Relaxed structures from a DFT study of interstitial O in amorphous InGaZnO4 (cooled at 3 K/ps)

They can include metastable forms and reference structures, such as a clean host or a free molecule. Learned potentials proposed many of the starting structures, and made any amorphous part.

A periodic cell (Ga24In24O97Zn24, charge -2), relaxed in HSE06:
169
Lattice="12.9457 0 0 0 12.9457 0 0 0 12.9457" pbc="T T T"
O 10.103 4.431 0.043
O 5.081 8.13 0.045
O 5.429 1.212 0.127
Zn 3.524 4.992 0.081
O 2.324 6.424 0.099
In 11.236 8.421 0.079
Zn 1.081 2.532 0.215
O 8.248 0.013 0.338
O 12.433 6.631 0.584
Ga 4.613 12.499 0.652
O 5.207 4.361 0.822
O 9.576 7.46 0.793
In 2.445 10.343 0.919
Zn 12.376 11.335 0.926
Ga 9.881 0.555 1.007
Ga 12.063 4.841 1.025
Zn 7.262 1.687 1.268
O 7.649 9.946 1.343
In 4.288 2.472 1.526
In 6.509 5.798 1.479
Zn 5.766 9.294 1.5
O 12.327 9.439 1.463
O 4.431 10.822 1.627
Ga 9.511 3.703 1.659
O 10.984 12.353 1.842
Ga 8.664 8.539 1.925
O 3.741 0.51 2.045
O 0.886 2 2.041
In 1.231 6.911 1.959
O 1.212 11.646 1.97
O 9.251 1.911 2.216
O 8.03 4.559 2.238
O 0.674 4.898 2.151
O 7.104 7.604 2.306
O 2.236 8.749 2.279
Zn 1.886 0.461 2.534
O 11.053 4.25 2.464
O 6.063 2.137 2.686
Ga 1.276 3.452 3.064
O 3.157 3.488 3.082
O 3.06 6.31 3.122
Ga 11.867 9.077 3.179
O 9.915 9.065 3.275
O 12.776 7.522 3.516
O 4.955 8.828 3.543
O 5.754 5.581 3.561
Ga 3.289 8.076 3.634
Zn 4.632 10.817 3.66
Zn 11.236 12.123 3.67
Ga 4.018 4.936 3.861
Zn 1.176 11.185 3.912
Ga 5.874 0.917 3.998
O 12.296 10.592 4.125
O 5.986 12.039 4.191
Zn 9.397 1.71 4.251
In 7.717 4.611 4.265
In 6.527 7.576 4.34
Zn 11.436 4.342 4.361
O 1.361 0.204 4.555
O 0.207 3.346 4.595
O 8.463 6.531 4.634
O 7.613 1.162 4.825
O 2.961 10.882 4.788
Ga 9.245 9.631 4.929
O 11.129 0.675 4.954
O 4.381 1.269 5.043
O 9.582 3.552 4.973
O 9.373 11.482 5.109
O 2.392 7.925 5.203
O 7.45 9.365 5.173
O 11.427 5.915 5.524
In 0.397 7.047 5.451
Zn 7.495 12.146 5.451
In 0.24 1.596 5.637
O 3.953 4.413 5.642
O 6.721 3.881 5.82
Ga 9.787 6.716 5.901
In 3.03 12.766 5.905
Ga 3.929 2.658 6.184
O 10.014 8.538 6.189
O 5.995 7.139 6.298
Ga 10.5 12.416 6.3
In 2.122 9.556 6.435
O 0.201 8.78 6.522
Zn 6.944 1.965 6.558
O 2.299 1.895 6.707
Ga 9.5 3.783 6.853
In 5.543 5.2 6.908
O 0.882 5.747 7.019
O 11.535 11.176 7.086
O 9.141 5.565 7.235
In 7.016 8.815 7.162
O 1.788 11.464 7.211
O 7.113 12.92 7.241
O 11.223 3.534 7.426
O 5.202 2.465 7.527
O 9.908 0.554 7.601
Zn 12 5.313 7.561
O 12.883 1.082 7.658
O 8.286 2.762 7.741
In 11.5 9.143 7.697
O 4.184 12.742 7.725
O 5.311 9.797 7.8
O 2.869 8.436 8.034
Zn 5.878 11.635 8.029
O 11.393 7.076 8.205
O 7.966 10.534 8.168
O 3.904 5.565 8.302
Zn 11.142 1.814 8.444
In 2.096 6.538 8.402
In -0.001 11.949 8.412
In 1.667 1.741 8.758
O 7.822 7.929 8.814
Zn 2.991 11.641 8.792
O 6.49 5.177 8.864
In 8.542 12.576 8.855
Ga 4.953 1.284 8.96
Ga 4.314 8.895 9.039
In 8.421 5.994 9.168
O 12.878 10.054 9.347
Ga 7.603 2.911 9.406
O 10.335 9.198 9.547
Ga 8.48 9.516 9.686
O 1.582 12.656 9.694
O 3.419 1.713 9.812
Ga 4.971 5.724 9.758
O 11.476 12.626 9.834
O 5.809 12.738 9.823
O 1.359 3.479 9.864
Ga 11.201 7.226 9.998
O 3.675 10.313 10.008
O 8.443 1.316 10.219
O 6.035 2.462 10.235
O 8.628 4.168 10.238
O 12.377 5.583 10.206
O 11.357 2.602 10.255
O 5.041 7.575 10.25
O 1.984 7.229 10.357
O 8.853 11.335 10.525
Ga 12.665 3.819 10.617
Zn 1.073 9.188 10.601
O 9.634 6.693 10.721
In 11.194 10.777 10.739
Zn 3.119 3.185 10.95
Zn 4.766 11.42 11.039
O 4.465 4.715 11.177
O 12.286 8.099 11.25
Zn 11.909 0.847 11.296
O 7.467 9.186 11.28
In 6.832 0.76 11.546
In 9.579 2.851 11.546
Ga 1.508 12.532 11.577
In 0.648 6.379 11.736
Ga 6.359 7.822 11.707
O 0.784 1.237 11.809
Zn 6.12 3.806 11.968
O 0.044 11.462 12.037
Zn 3.361 7.856 12.072
O 2.042 9.215 12.238
O 7.068 6.186 12.337
Zn 9.066 6.058 12.433
O 6.031 11.722 12.394
O 3.13 12.036 12.379
O 0.026 4.102 12.465
O 10.294 10.246 12.535
In 8.163 10.887 12.519
O 7.675 2.772 12.61
O 10.701 1.494 12.655
O 2.932 3.121 12.905
